Relaxed point defects in NaScCu2Si2Se6 (C2)

Each is one defect in a periodic cell, named by the atoms that it adds and removes. Nearby atoms may have rearranged, and its site needn't be the most stable one. Unless it was free, the lattice is the bulk crystal's, which may come from another functional.

One interstitial Se atom (Cu8Na4Sc4Se25Si8, charge -1, atomic moments summing to 0.8 μB), loosely relaxed in r2SCAN+rVV10:
49
Lattice="5.5528 -5.6627 -7.7193 5.5528 5.6627 -7.7193 7.5557 -5.6627 7.5583" pbc="T T T"
Si 11.191 -0.102 -14.131
Se 11.132 -3.76 -9.659
Se 10.982 -0.083 -9.657
Se 7.608 -1.639 -9.63
Se 7.963 2.141 -9.648
Cu 15.401 -3.81 -9.183
Si 8.805 0.163 -8.964
Cu 8.981 -3.268 -8.435
Sc 12.122 -1.907 -7.952
Sc 5.602 -1.78 -7.742
Cu 5.124 0.947 -7.078
Se 6.226 3.077 -6.873
Si 12.346 -5.624 -6.672
Si 8.806 -0.022 -6.672
Cu 15.574 -3.898 -6.535
Se 9.893 -2.068 -6.369
Cu 8.557 -4.304 -6.147
Se 13.262 -3.653 -6.071
Se 16.57 -5.931 -5.894
Se 6.309 -3.508 -5.923
Se 6.728 -0.277 -5.773
Se 9.833 1.822 -5.798
Se 10.348 -5.873 -5.661
Se 7.453 -6.297 -5.103
Na 7.365 2.16 -4.2
Na 11.095 -3.507 -4.047
Na 4.472 -3.51 -3.833
Se 11.942 -1.454 -2.166
Se 8.673 -7.472 -1.978
Se 8.908 -3.67 -2.005
Se 8.751 -0.168 -2.017
Se 12.181 -9.273 -1.887
Se 12.042 -5.576 -1.819
Cu 13.157 -3.39 -1.557
Se 5.298 -1.799 -1.615
Cu 6.608 -3.75 -1.412
Se 2.361 0.217 -1.421
Si 9.799 -5.623 -1.279
Si 6.615 0 -1.219
Sc 10.006 -1.863 -0.191
Sc 3.175 -1.783 0.366
Si 9.683 -5.708 0.999
Cu 6.558 -3.711 1.211
Se 11.021 -7.458 1.585
Se 7.959 -1.83 1.603
Se 7.525 -5.837 1.706
Se 10.733 -3.841 1.697
Na 8.739 -3.763 3.795
Si 7.669 -5.505 6.593

One interstitial Se atom (Cu8Na4Sc4Se25Si8, charge -3, atomic moments summing to 0.6 μB), relaxed in r2SCAN+rVV10:
49
Lattice="5.5528 -5.6627 -7.7193 5.5528 5.6627 -7.7193 7.5557 -5.6627 7.5583" pbc="T T T"
Si 11.165 0.075 -14.201
Se 11.115 -3.957 -9.854
Se 10.832 -0.189 -9.886
Se 7.804 2.194 -9.572
Se 13.935 -1.871 -9.436
Si 8.64 0.066 -9.16
Cu 15.38 -3.732 -9.136
Se 8.469 -2.616 -8.329
Cu 9.376 -4.803 -8.235
Sc 5.917 -1.774 -7.998
Sc 11.126 -2.005 -7.796
Si 8.977 -0.145 -6.86
Si 12.211 -5.621 -6.733
Cu 15.373 -3.717 -6.528
Cu 5.672 1.928 -6.43
Se 9.901 1.913 -6.178
Se 13.025 -3.63 -6.087
Cu 8.94 -3.509 -6.124
Se 16.52 -5.778 -6.027
Se 10.009 -5.744 -6.041
Se 6.791 -0.104 -6.013
Se 6.854 3.911 -5.893
Se 6.508 -3.687 -5.688
Se 10.058 -1.552 -5.292
Na 7.949 1.915 -3.985
Na 11.06 -3.817 -3.886
Na 4.274 -3.609 -3.892
Se 14.598 -6.554 -2.903
Se 12.181 -9.38 -1.952
Se 11.777 -5.812 -1.97
Se 8.831 -0.201 -1.964
Se 5.397 -1.868 -1.851
Se 2.164 -0.209 -1.892
Se 8.751 -3.762 -1.828
Se 11.901 -1.772 -1.841
Cu 13.046 -3.825 -1.468
Cu 6.424 -3.942 -1.401
Si 6.662 -0.055 -1.3
Si 9.639 -5.739 -1.143
Sc 3.314 -1.896 -0.064
Sc 9.864 -1.908 -0.08
Si 9.812 -5.706 1.128
Cu 6.705 -3.86 1.266
Se 11.205 -7.468 1.508
Se 10.906 -3.744 1.651
Se 7.819 -1.796 1.663
Se 7.773 -5.798 2.077
Na 9.034 -3.608 3.923
Si 7.612 -5.634 6.504

Na in place of one Si atom (Cu8Na5Sc4Se24Si7, charge +1), relaxed in r2SCAN+rVV10:
48
Lattice="5.5528 -5.6627 -7.7193 5.5528 5.6627 -7.7193 7.5557 -5.6627 7.5583" pbc="T T T"
Se 7.901 2.032 -9.893
Se 7.521 -1.718 -9.781
Se 10.952 -0.122 -9.791
Se 11.041 -3.788 -9.709
Cu 15.161 -3.618 -9.21
Si 8.759 0.075 -9.12
Cu 8.772 -3.55 -8.961
Sc 12.188 -1.935 -8.042
Si 8.941 -0.056 -6.812
Si 12.063 -5.704 -6.587
Cu 15.397 -3.982 -6.649
Se 17.086 -5.71 -6.507
Cu 8.765 -3.937 -6.429
Se 10.105 -1.945 -6.362
Se 6.585 2.778 -6.382
Se 13.114 -3.737 -6.078
Se 9.959 1.772 -5.921
Se 6.713 -2.96 -5.775
Se 6.789 -0.422 -5.836
Se 9.944 -5.91 -5.71
Na 6.725 -6.08 -4.808
Na 11.042 -3.472 -4.029
Na 4.46 -3.396 -4.05
Na 7.739 1.712 -3.951
Se 8.598 -7.282 -2.228
Se 8.847 -3.583 -2.007
Se 11.863 -1.586 -1.985
Se 11.989 -9.316 -1.947
Se 12.071 -5.44 -1.778
Se 5.224 -1.807 -1.785
Se 8.643 -0.094 -1.832
Cu 6.533 -3.768 -1.496
Si 9.799 -5.528 -1.339
Cu 13.482 -3.103 -1.161
Si 6.452 -0.016 -1.154
Si 12.657 0.16 -0.809
Se 1.881 0.164 -0.66
Sc 13.067 -7.503 -0.367
Sc 9.879 -1.865 -0.078
Sc 3.209 -2.145 0.07
Cu 12.571 -4.64 0.49
Si 9.696 -5.681 0.935
Cu 6.688 -3.748 1.16
Se 10.948 -7.529 1.384
Se 7.563 -5.903 1.625
Se 7.852 -1.785 1.749
Se 10.696 -3.826 1.772
Na 8.593 -4.113 3.841

Na in place of one Si atom (Cu8Na5Sc4Se24Si7, charge -3), relaxed in r2SCAN+rVV10:
48
Lattice="5.5528 -5.6627 -7.7193 5.5528 5.6627 -7.7193 7.5557 -5.6627 7.5583" pbc="T T T"
Na 11.715 -0.53 -12.243
Se 11.205 -3.674 -9.876
Se 7.533 -1.681 -9.719
Se 7.789 2.092 -9.739
Se 10.897 -0.023 -9.596
Cu 15.311 -3.691 -9.299
Si 8.648 0.144 -9.02
Cu 9.149 -3.184 -8.682
Sc 12.1 -1.933 -8.005
Sc 5.585 -1.89 -7.657
Si 12.076 -5.763 -6.772
Cu 8.595 -4.514 -6.671
Cu 15.343 -3.839 -6.665
Si 8.78 -0.075 -6.733
Se 6.619 3.472 -6.618
Se 9.889 -2.093 -6.488
Cu 5.411 1.465 -6.394
Se 16.583 -5.801 -6.331
Se 13.039 -3.772 -6.182
Se 6.432 -3.789 -5.998
Se 9.912 1.759 -6.001
Se 6.767 -0.32 -5.694
Se 10.107 -6.024 -5.647
Na 7.762 1.982 -4.188
Na 4.253 -3.647 -4.072
Na 11.076 -3.442 -3.992
Se 8.605 -7.343 -2.103
Se 8.854 -3.688 -2.072
Se 5.302 -1.786 -2.051
Se 8.679 -0.097 -2.064
Se 11.922 -1.493 -2.043
Se 12.08 -5.565 -1.816
Se 12.103 -9.307 -1.676
Cu 6.572 -3.688 -1.537
Si 6.507 0.009 -1.37
Si 9.857 -5.574 -1.329
Cu 12.995 -3.414 -1.229
Se 2.455 0.291 -1.211
Sc 10.021 -1.824 -0.324
Si 13.026 -11.152 -0.218
Sc 3.349 -1.826 -0.038
Si 9.743 -5.664 0.959
Cu 6.625 -3.836 1.107
Se 7.844 -1.872 1.464
Se 10.961 -7.477 1.558
Se 7.599 -5.917 1.671
Se 10.69 -3.762 1.734
Na 8.602 -4.191 4.038

Na in place of one Si atom (Cu8Na5Sc4Se24Si7, charge -2, atomic moments summing to 0.6 μB), loosely relaxed in r2SCAN+rVV10:
48
Lattice="5.5528 -5.6627 -7.7193 5.5528 5.6627 -7.7193 7.5557 -5.6627 7.5583" pbc="T T T"
Na 11.847 -0.511 -12.158
Se 11.173 -3.692 -9.862
Se 7.529 -1.67 -9.734
Se 7.795 2.095 -9.725
Se 10.908 -0.007 -9.569
Cu 15.32 -3.701 -9.292
Si 8.656 0.142 -9.019
Cu 9.095 -3.211 -8.707
Sc 12.093 -1.946 -7.999
Sc 5.58 -1.852 -7.687
Si 12.097 -5.754 -6.758
Cu 8.612 -4.535 -6.692
Cu 15.364 -3.844 -6.668
Si 8.781 -0.094 -6.737
Se 6.571 3.528 -6.6
Se 9.874 -2.118 -6.49
Se 16.649 -5.793 -6.386
Cu 5.424 1.471 -6.39
Se 13.061 -3.763 -6.169
Se 6.408 -3.853 -6.071
Se 9.889 1.761 -6.01
Se 10.112 -6.03 -5.662
Se 6.76 -0.34 -5.702
Na 7.754 1.956 -4.172
Na 4.267 -3.635 -4.062
Na 11.124 -3.39 -3.982
Se 8.603 -7.359 -2.11
Se 8.858 -3.684 -2.107
Se 8.684 -0.101 -2.059
Se 5.268 -1.755 -2.022
Se 12.065 -5.59 -1.867
Se 11.997 -1.465 -1.941
Se 12.122 -9.363 -1.649
Cu 6.568 -3.649 -1.523
Si 9.846 -5.58 -1.351
Si 6.516 0.012 -1.352
Cu 13.013 -3.463 -1.241
Se 2.29 0.263 -1.188
Sc 9.993 -1.848 -0.319
Si 13.017 -11.138 -0.215
Sc 3.326 -1.84 -0.018
Si 9.737 -5.665 0.938
Cu 6.622 -3.806 1.124
Se 10.97 -7.469 1.541
Se 7.867 -1.856 1.5
Se 7.591 -5.903 1.649
Se 10.694 -3.766 1.709
Na 8.583 -4.134 3.971

Na in place of one Se atom (Cu8Na5Sc4Se23Si8, charge +1), loosely relaxed in r2SCAN+rVV10:
48
Lattice="5.5528 -5.6627 -7.7193 5.5528 5.6627 -7.7193 7.5557 -5.6627 7.5583" pbc="T T T"
Si 11.184 0.004 -14.326
Se 7.793 1.758 -9.897
Se 11.014 -0.225 -9.746
Se 11.152 -3.77 -9.493
Cu 8.852 -4.017 -9.371
Se 7.622 -1.934 -9.419
Cu 15.271 -3.722 -9.023
Si 8.885 -0.049 -9.002
Sc 12.185 -1.888 -7.795
Sc 5.498 -1.913 -7.642
Cu 8.31 -2.796 -7.245
Si 8.869 0.069 -6.71
Cu 15.391 -3.9 -6.439
Cu 5.62 1.975 -6.447
Si 11.755 -5.657 -6.307
Se 10.074 -1.737 -6.056
Se 9.854 2.058 -6.132
Se 6.97 3.895 -6.057
Se 13.079 -3.714 -6.015
Se 6.714 -0.085 -5.963
Se 16.642 -5.857 -5.889
Se 6.62 -3.735 -5.888
Na 10.896 -7.529 -4.03
Na 10.886 -3.595 -4.01
Na 4.579 -3.642 -3.9
Na 7.587 1.77 -3.869
Se 2.051 -0.267 -2.097
Se 8.616 -7.385 -1.992
Se 11.987 -5.76 -1.951
Se 12.064 -9.379 -1.921
Se 11.793 -1.798 -1.878
Se 8.831 -3.661 -1.847
Se 5.339 -1.81 -1.804
Se 8.63 -0.126 -1.689
Cu 13.132 -3.699 -1.515
Cu 6.494 -3.847 -1.397
Si 9.823 -5.598 -1.216
Si 6.477 -0.026 -0.881
Sc 3.1 -2.117 -0.434
Sc 9.819 -1.862 0.048
Si 9.838 -5.675 1.066
Cu 6.673 -3.746 1.213
Se 11.027 -7.518 1.661
Se 7.679 -5.808 1.784
Se 10.876 -3.766 1.758
Se 7.777 -1.74 1.799
Na 8.667 -3.711 3.688
Si 7.523 -5.68 6.384

Na in place of one Se atom (Cu8Na5Sc4Se23Si8, charge +3), loosely relaxed in r2SCAN+rVV10:
48
Lattice="5.5528 -5.6627 -7.7193 5.5528 5.6627 -7.7193 7.5557 -5.6627 7.5583" pbc="T T T"
Si 10.69 -0.681 -14.475
Se 10.962 -0.131 -9.756
Se 7.557 -1.707 -9.741
Se 11.058 -3.716 -9.459
Se 7.77 1.982 -9.454
Cu 8.669 -3.703 -9.297
Cu 15.318 -3.607 -9.166
Si 8.839 0.02 -8.982
Sc 12.141 -1.782 -7.835
Cu 10.039 -3.757 -7.206
Si 8.846 -0.016 -6.704
Cu 15.314 -4.058 -6.632
Si 12.007 -5.721 -6.53
Cu 5.612 1.715 -6.281
Se 13.061 -3.766 -6.004
Se 6.668 -0.366 -6.012
Se 9.829 -5.719 -5.869
Se 10.11 -1.743 -5.949
Se 9.797 1.906 -5.942
Se 6.781 3.766 -5.874
Se 16.397 -5.979 -5.709
Na 7.751 -2.07 -3.958
Na 4.044 -3.586 -3.902
Na 7.679 1.812 -3.892
Na 11.199 -3.27 -3.827
Se 11.824 -5.675 -2.383
Se 12.071 -9.307 -2.112
Se 8.481 -7.388 -2.092
Se 5.298 -1.761 -1.915
Se 8.788 -3.632 -1.818
Se 2.12 -0.135 -1.818
Se 8.721 -0.082 -1.776
Si 9.744 -5.652 -1.399
Cu 13.051 -3.946 -1.357
Cu 6.446 -3.779 -1.389
Se 11.958 -1.747 -1.321
Si 6.522 -0.019 -1.096
Sc 12.973 -7.204 -0.631
Sc 3.318 -1.874 0.025
Sc 9.624 -1.907 0.153
Si 9.884 -5.801 0.89
Se 11.095 -7.724 1.273
Cu 6.569 -3.918 1.25
Se 7.775 -5.918 1.749
Se 10.853 -3.898 1.663
Se 7.626 -1.883 1.882
Na 8.738 -3.885 3.648
Si 7.635 -5.343 6.551

Na in place of one Se atom (Cu8Na5Sc4Se23Si8, charge -1), relaxed in r2SCAN+rVV10:
48
Lattice="5.5528 -5.6627 -7.7193 5.5528 5.6627 -7.7193 7.5557 -5.6627 7.5583" pbc="T T T"
Se 7.781 1.955 -9.735
Se 11.104 -3.751 -9.601
Se 10.952 -0.147 -9.603
Se 7.564 -1.795 -9.525
Cu 15.317 -3.896 -9.18
Cu 8.781 -3.778 -9.08
Si 8.751 0.05 -8.951
Sc 12.044 -1.92 -7.754
Sc 5.64 -1.959 -7.52
Si 12.119 -5.755 -6.716
Si 8.753 0.139 -6.659
Cu 15.56 -4.035 -6.607
Cu 5.593 2.262 -6.643
Si 5.788 4.551 -6.614
Cu 8.97 -3.578 -6.453
Se 13.189 -3.832 -6.084
Se 16.764 -6.016 -5.966
Se 9.904 -5.735 -6.033
Se 9.713 2.101 -6.034
Se 6.685 -3.6 -5.926
Se 10.079 -1.585 -5.928
Se 6.583 0.156 -5.944
Na 7.553 -5.622 -4.115
Na 11.082 -3.851 -4.021
Na 4.537 -3.671 -3.965
Na 7.703 1.827 -3.899
Se 11.77 -1.636 -2.324
Se 8.664 -0.259 -2
Se 2.124 -0.119 -2.033
Se 8.595 -7.493 -1.888
Se 12.03 -5.765 -1.896
Se 8.873 -3.767 -1.948
Se 5.168 -1.847 -1.776
Se 12.13 -9.479 -1.639
Cu 13.003 -3.553 -1.568
Cu 6.541 -3.748 -1.422
Si 6.502 -0.085 -1.267
Si 9.869 -5.685 -1.229
Si 13.161 -0.182 -1.206
Sc 10.163 -1.931 -0.106
Sc 2.789 -1.811 -0.023
Si 9.813 -5.727 1.054
Cu 6.491 -3.843 1.198
Se 7.831 -1.907 1.543
Se 11.004 -7.571 1.653
Se 7.641 -5.862 1.758
Se 10.818 -3.837 1.789
Na 8.476 -3.673 3.761

Na in place of one Se atom (Cu8Na5Sc4Se23Si8, charge -3), loosely relaxed in r2SCAN+rVV10:
48
Lattice="5.5528 -5.6627 -7.7193 5.5528 5.6627 -7.7193 7.5557 -5.6627 7.5583" pbc="T T T"
Na 9.821 1.159 -12.124
Se 7.577 -1.712 -9.909
Se 11.045 -0.276 -9.653
Se 7.957 1.895 -9.66
Se 11.113 -3.832 -9.562
Se 14.33 -2.105 -9.337
Cu 15.579 -4.426 -9.125
Si 8.856 -0.088 -9.01
Cu 7.742 -3.62 -8.477
Sc 12.122 -2.064 -7.764
Cu 14.911 -3.169 -7.108
Se 16.023 -5.343 -6.882
Si 12.149 -5.805 -6.663
Si 8.805 -0.151 -6.721
Si 6.391 -4.03 -6.572
Cu 5.682 1.88 -6.436
Cu 8.672 -4.093 -6.252
Se 9.969 -1.992 -6.056
Se 6.622 -0.269 -6.074
Se 9.801 1.74 -5.985
Se 10.032 -6.012 -5.854
Se 12.945 -3.803 -5.87
Se 6.745 3.883 -5.934
Na 7.181 -2.408 -4.155
Na 7.676 2.121 -3.933
Na 11.101 -3.279 -3.735
Se 8.554 -0.404 -2.371
Se 12.189 -9.541 -2.235
Se 11.937 -5.807 -2.249
Se 8.793 -3.878 -2.025
Se 5.262 -1.901 -1.827
Se 2.194 -0.202 -1.781
Cu 13.208 -3.903 -1.504
Se 12.107 -1.818 -1.486
Cu 6.494 -3.86 -1.395
Si 9.877 -5.752 -1.309
Si 6.555 -0.102 -1.268
Sc 13.063 -7.608 -0.443
Sc 9.788 -1.82 -0.242
Sc 3.075 -1.937 0.11
Si 9.921 -5.631 0.98
Cu 6.547 -3.902 1.265
Se 11.12 -7.431 1.6
Se 10.865 -3.667 1.622
Se 7.731 -5.897 1.68
Se 7.808 -1.966 1.677
Na 8.871 -4.033 3.714
Si 7.725 -5.411 6.915

Sc in place of one Na atom (Cu8Na3Sc5Se24Si8, charge +2), relaxed in r2SCAN+rVV10:
48
Lattice="5.5528 -5.6627 -7.7193 5.5528 5.6627 -7.7193 7.5557 -5.6627 7.5583" pbc="T T T"
Si 11.131 -0.041 -14.103
Se 10.935 -0.127 -9.966
Se 11.168 -3.717 -9.755
Se 7.855 1.972 -9.806
Se 7.539 -1.828 -9.6
Cu 8.876 -3.731 -9.093
Si 8.796 -0.011 -9.108
Cu 15.246 -3.781 -9.021
Sc 12.191 -1.966 -7.884
Sc 5.6 -1.824 -7.671
Si 8.882 0.019 -6.815
Si 12.065 -5.708 -6.745
Cu 8.841 -3.835 -6.469
Cu 15.47 -3.83 -6.372
Cu 5.51 1.827 -6.39
Se 10.064 -1.831 -6.218
Se 9.929 1.926 -6.184
Se 13.1 -3.774 -6.089
Se 9.953 -5.848 -5.909
Se 6.786 -0.13 -5.922
Se 6.82 3.77 -5.949
Se 16.556 -5.822 -5.671
Se 6.547 -3.742 -5.671
Na 10.953 -3.575 -3.966
Na 7.941 1.911 -3.979
Sc 4.42 -3.744 -3.882
Se 5.272 -1.78 -2.014
Se 8.633 -7.419 -1.943
Se 12.012 -5.787 -1.949
Se 8.753 -0.194 -1.942
Se 8.839 -3.739 -1.81
Se 11.874 -1.758 -1.79
Se 2.088 -0.066 -1.766
Se 12.035 -9.355 -1.748
Cu 6.46 -3.782 -1.573
Cu 13.094 -3.746 -1.47
Si 6.578 0.01 -1.326
Si 9.874 -5.679 -1.168
Sc 3.266 -1.832 -0.077
Sc 9.803 -1.941 -0.038
Si 9.818 -5.675 1.129
Cu 6.709 -3.832 1.073
Se 7.767 -1.799 1.692
Se 11.116 -7.491 1.763
Se 7.65 -5.895 1.759
Se 10.786 -3.741 1.834
Na 8.455 -3.769 3.764
Si 7.511 -5.606 6.605

Sc in place of one Na atom (Cu8Na3Sc5Se24Si8, charge +1, atomic moments summing to 0.7 μB), relaxed in r2SCAN+rVV10:
48
Lattice="5.5528 -5.6627 -7.7193 5.5528 5.6627 -7.7193 7.5557 -5.6627 7.5583" pbc="T T T"
Si 11.136 -0.047 -14.13
Se 10.952 -0.152 -9.887
Se 11.16 -3.721 -9.768
Se 7.848 1.97 -9.744
Se 7.535 -1.813 -9.599
Cu 8.87 -3.707 -9.097
Si 8.807 -0.016 -9.077
Cu 15.27 -3.781 -9.008
Sc 12.129 -1.917 -7.93
Sc 5.582 -1.845 -7.658
Si 8.874 0.01 -6.786
Si 12.075 -5.684 -6.737
Cu 8.84 -3.841 -6.473
Cu 5.501 1.833 -6.376
Cu 15.458 -3.833 -6.341
Se 10.057 -1.842 -6.188
Se 13.092 -3.739 -6.109
Se 9.925 1.916 -6.148
Se 6.824 3.767 -5.956
Se 9.96 -5.844 -5.914
Se 6.764 -0.131 -5.92
Se 16.557 -5.849 -5.72
Se 6.547 -3.748 -5.72
Na 10.969 -3.598 -3.971
Na 7.936 1.913 -3.969
Sc 4.391 -3.752 -3.872
Se 12.012 -5.794 -1.954
Se 5.287 -1.786 -1.984
Se 8.644 -7.427 -1.938
Se 8.746 -0.182 -1.941
Se 12.052 -9.368 -1.786
Se 8.856 -3.725 -1.817
Se 11.882 -1.765 -1.803
Se 2.113 -0.065 -1.767
Cu 6.483 -3.788 -1.595
Cu 13.092 -3.754 -1.457
Si 6.569 0.013 -1.315
Si 9.872 -5.673 -1.181
Sc 3.285 -1.858 -0.078
Sc 9.818 -1.91 -0.023
Si 9.804 -5.685 1.111
Cu 6.705 -3.812 1.054
Se 11.111 -7.479 1.74
Se 7.635 -5.876 1.749
Se 7.766 -1.786 1.696
Se 10.774 -3.751 1.82
Na 8.475 -3.774 3.753
Si 7.529 -5.616 6.581

Sc in place of one Se atom (Cu8Na4Sc5Se23Si8, charge +1), loosely relaxed in r2SCAN+rVV10:
48
Lattice="5.5528 -5.6627 -7.7193 5.5528 5.6627 -7.7193 7.5557 -5.6627 7.5583" pbc="T T T"
Se 7.475 -1.604 -9.919
Se 10.928 -0.194 -9.718
Se 11.019 -3.85 -9.528
Se 7.774 2.02 -9.395
Cu 15.375 -3.669 -9.14
Si 8.764 -0.009 -9
Cu 7.193 -3.458 -8.225
Sc 12.17 -1.965 -7.974
Cu 9.416 -4.342 -7.687
Si 8.852 -0.103 -6.708
Si 12.136 -5.722 -6.579
Cu 15.423 -4.033 -6.588
Cu 5.61 1.749 -6.335
Se 9.934 -2.077 -6.234
Si 5.729 -5.471 -6.11
Se 13.137 -3.745 -6.054
Se 9.876 1.749 -5.897
Se 6.814 3.756 -5.879
Se 16.578 -5.906 -5.772
Se 9.957 -5.769 -5.824
Se 6.729 -0.423 -5.818
Sc 7.533 -3.193 -5.684
Na 4.021 -3.607 -3.857
Na 11.231 -3.219 -3.923
Na 7.695 1.844 -3.889
Se 11.867 -5.653 -2.375
Se 8.563 -7.425 -2.098
Se 8.807 -3.612 -2.042
Se 12.178 -9.395 -1.911
Se 5.318 -1.845 -1.812
Se 8.759 -0.114 -1.849
Se 11.972 -1.681 -1.654
Si 9.771 -5.591 -1.476
Cu 6.506 -3.855 -1.502
Se 2.235 0.003 -1.543
Cu 12.999 -3.809 -1.378
Si 6.577 -0.058 -1.151
Sc 13.022 -7.18 -0.539
Sc 9.872 -1.824 0.005
Sc 3.328 -1.92 0.135
Si 9.841 -5.749 0.824
Cu 6.621 -3.827 1.151
Se 11.077 -7.614 1.34
Se 7.699 -5.903 1.605
Se 10.846 -3.872 1.628
Se 7.801 -1.872 1.788
Na 8.789 -4.02 3.743
Si 7.62 -5.54 6.86

Sc in place of one Se atom (Cu8Na4Sc5Se23Si8, charge +3), loosely relaxed in r2SCAN+rVV10:
48
Lattice="5.5528 -5.6627 -7.7193 5.5528 5.6627 -7.7193 7.5557 -5.6627 7.5583" pbc="T T T"
Se 10.889 -0.278 -9.784
Cu 8.93 -3.835 -9.654
Se 11.237 -3.814 -9.68
Se 7.822 1.835 -9.691
Se 7.472 -1.997 -9.317
Cu 15.169 -3.64 -9.013
Si 8.777 -0.093 -8.949
Sc 12.337 -1.739 -8.053
Cu 10.565 -3.728 -7.369
Sc 7.874 -4.057 -7.104
Si 12.074 -5.713 -6.66
Si 8.707 -0.088 -6.671
Cu 15.279 -3.904 -6.445
Cu 5.372 1.78 -6.239
Se 9.8 -5.75 -6.06
Si 5.675 -5.519 -6.13
Se 12.933 -3.681 -6.062
Se 9.483 -2.139 -5.969
Se 6.544 -0.243 -5.892
Se 9.828 1.753 -5.935
Se 6.71 3.72 -5.949
Se 16.528 -5.784 -5.746
Na 4.546 -3.578 -3.941
Na 7.838 1.898 -3.945
Na 10.975 -3.241 -3.838
Se 11.907 -5.527 -2.201
Se 8.682 -7.286 -2.117
Se 8.773 -3.562 -1.778
Se 5.271 -1.897 -1.79
Se 8.784 -0.131 -1.845
Se 11.988 -9.344 -1.68
Se 11.893 -1.739 -1.583
Se 2.069 -0.124 -1.599
Cu 6.465 -3.945 -1.421
Cu 13.183 -3.701 -1.251
Si 9.813 -5.491 -1.249
Si 6.606 -0.16 -1.224
Sc 12.735 -7.113 -0.357
Sc 3.192 -2.139 -0.013
Sc 9.805 -1.819 0.156
Si 9.763 -5.667 1.06
Cu 6.582 -3.74 1.161
Se 10.949 -7.532 1.617
Se 7.563 -5.844 1.691
Se 7.689 -1.773 1.912
Se 10.657 -3.775 1.957
Na 8.257 -3.885 3.824
Si 7.449 -5.566 6.836

Sc in place of one Se atom (Cu8Na4Sc5Se23Si8, charge +2, atomic moments summing to 0.7 μB), loosely relaxed in r2SCAN+rVV10:
48
Lattice="5.5528 -5.6627 -7.7193 5.5528 5.6627 -7.7193 7.5557 -5.6627 7.5583" pbc="T T T"
Se 10.9 -0.253 -9.755
Cu 8.936 -3.787 -9.654
Se 11.237 -3.815 -9.668
Se 7.818 1.886 -9.691
Se 7.498 -1.927 -9.387
Cu 15.133 -3.671 -9.03
Si 8.775 -0.036 -8.955
Sc 12.287 -1.753 -7.998
Cu 10.517 -3.77 -7.37
Sc 7.758 -3.761 -7.127
Si 8.701 -0.049 -6.675
Si 12.034 -5.746 -6.645
Cu 15.291 -3.917 -6.451
Cu 5.413 1.772 -6.261
Si 5.687 -5.46 -6.168
Se 12.941 -3.721 -6.071
Se 9.788 -5.736 -6.036
Se 9.644 -2.032 -5.994
Se 6.564 -0.265 -5.863
Se 9.803 1.801 -5.937
Se 6.689 3.747 -5.948
Se 16.536 -5.797 -5.772
Na 7.794 1.903 -3.952
Na 4.552 -3.625 -3.934
Na 11.048 -3.296 -3.823
Se 8.637 -7.304 -2.074
Se 11.946 -5.635 -2.126
Se 8.751 -0.163 -1.859
Se 11.924 -9.388 -1.832
Se 8.81 -3.6 -1.789
Se 5.249 -1.9 -1.792
Se 11.895 -1.752 -1.584
Se 2.054 -0.055 -1.577
Cu 6.492 -3.918 -1.415
Cu 13.157 -3.734 -1.285
Si 9.84 -5.536 -1.243
Si 6.586 -0.176 -1.211
Sc 12.791 -7.358 -0.275
Sc 3.157 -2.066 0.012
Sc 9.819 -1.833 0.14
Si 9.773 -5.686 1.062
Cu 6.561 -3.769 1.188
Se 10.935 -7.545 1.675
Se 7.576 -5.855 1.716
Se 10.683 -3.789 1.929
Se 7.7 -1.8 1.89
Na 8.338 -3.9 3.815
Si 7.419 -5.529 6.81

Cu in place of one Na atom (Cu9Na3Sc4Se24Si8, charge +2), relaxed in r2SCAN+rVV10:
48
Lattice="5.5528 -5.6627 -7.7193 5.5528 5.6627 -7.7193 7.5557 -5.6627 7.5583" pbc="T T T"
Si 11.113 0.004 -14.431
Se 11.204 -3.702 -9.761
Se 11.04 -0.25 -9.745
Se 7.825 1.856 -9.687
Se 7.672 -1.892 -9.428
Cu 8.94 -3.889 -9.156
Si 8.936 -0.047 -8.953
Cu 15.62 -4.197 -8.477
Sc 12.107 -1.879 -7.787
Sc 5.72 -1.946 -7.566
Si 12.039 -5.715 -6.817
Si 8.875 0.031 -6.657
Cu 8.725 -3.661 -6.571
Se 16.364 -5.629 -6.492
Cu 5.519 1.755 -6.403
Se 9.854 -5.757 -6.143
Cu 15.273 -3.51 -6.084
Se 9.864 1.995 -6.076
Se 6.689 3.79 -6.095
Se 12.963 -3.802 -5.979
Se 10.077 -1.789 -5.996
Se 6.494 -3.822 -5.785
Se 6.767 -0.157 -5.798
Na 10.881 -3.91 -3.982
Na 7.926 2.204 -3.915
Cu 3.317 -2.064 -3.296
Se 11.855 -1.779 -2.113
Se 2.159 -0.158 -2.092
Se 8.726 -0.194 -2.081
Se 5.354 -1.902 -1.954
Se 12.153 -9.335 -1.949
Se 8.874 -3.986 -1.941
Se 12.11 -5.82 -1.796
Se 8.885 -7.792 -1.516
Cu 6.554 -3.891 -1.526
Cu 13.087 -3.669 -1.445
Si 6.571 0.003 -1.398
Si 9.953 -5.812 -1.067
Sc 9.794 -1.981 -0.298
Sc 3.223 -1.899 -0.157
Cu 6.617 -3.909 1.137
Si 9.843 -5.625 1.208
Se 7.738 -1.841 1.499
Se 10.802 -3.625 1.736
Se 7.681 -5.876 1.881
Se 11.172 -7.379 1.958
Na 8.608 -3.479 3.682
Si 7.563 -5.662 6.276
